Relaxed crystal structures

CaDyNi4P4 (P4/mmm), relaxed in r2SCAN:
{"group": "P4/mmm", "cell": {"a": 3.872, "c": 9.301}, "sites": [["Ca", "1a", 0, 0, 0], ["Dy", "1d", 0.5, 0.5, 0.5], ["Ni", "4i", 0, 0.5, 0.2518], ["P", "2g", 0, 0, 0.3762], ["P", "2h", 0.5, 0.5, 0.1248]]}

BaScNi4P4 (P4/mmm), relaxed in r2SCAN:
{"group": "P4/mmm", "cell": {"a": 3.803, "c": 10.741}, "sites": [["Ba", "1a", 0, 0, 0], ["Sc", "1d", 0.5, 0.5, 0.5], ["Ni", "4i", 0, 0.5, 0.2907], ["P", "2g", 0, 0, 0.3968], ["P", "2h", 0.5, 0.5, 0.1804]]}

CaNdNi4P4 (P4/mmm), relaxed in r2SCAN:
{"group": "P4/mmm", "cell": {"a": 3.914, "c": 9.413}, "sites": [["Ca", "1a", 0, 0, 0], ["Nd", "1d", 0.5, 0.5, 0.5], ["Ni", "4i", 0, 0.5, 0.2461], ["P", "2g", 0, 0, 0.3696], ["P", "2h", 0.5, 0.5, 0.1241]]}

Y2Ni4GeP3 (P4mm), relaxed in r2SCAN:
{"group": "P4mm", "cell": {"a": 3.895, "c": 9.486}, "sites": [["Y", "1a", 0, 0, 0], ["Y", "1b", 0.5, 0.5, 0.4892], ["Ni", "2c", 0.5, 0, 0.2413], ["Ni", "2c", 0.5, 0, 0.7585], ["Ge", "1a", 0, 0, 0.6206], ["P", "1a", 0, 0, 0.3662], ["P", "1b", 0.5, 0.5, 0.1201], ["P", "1b", 0.5, 0.5, 0.8737]]}

Lu2Ni4SiP3 (P4mm), relaxed in r2SCAN:
{"group": "P4mm", "cell": {"a": 3.824, "c": 9.322}, "sites": [["Lu", "1a", 0, 0, 0], ["Lu", "1b", 0.5, 0.5, 0.4961], ["Ni", "2c", 0.5, 0, 0.2448], ["Ni", "2c", 0.5, 0, 0.7541], ["Si", "1a", 0, 0, 0.6225], ["P", "1a", 0, 0, 0.3774], ["P", "1b", 0.5, 0.5, 0.1203], ["P", "1b", 0.5, 0.5, 0.8765]]}
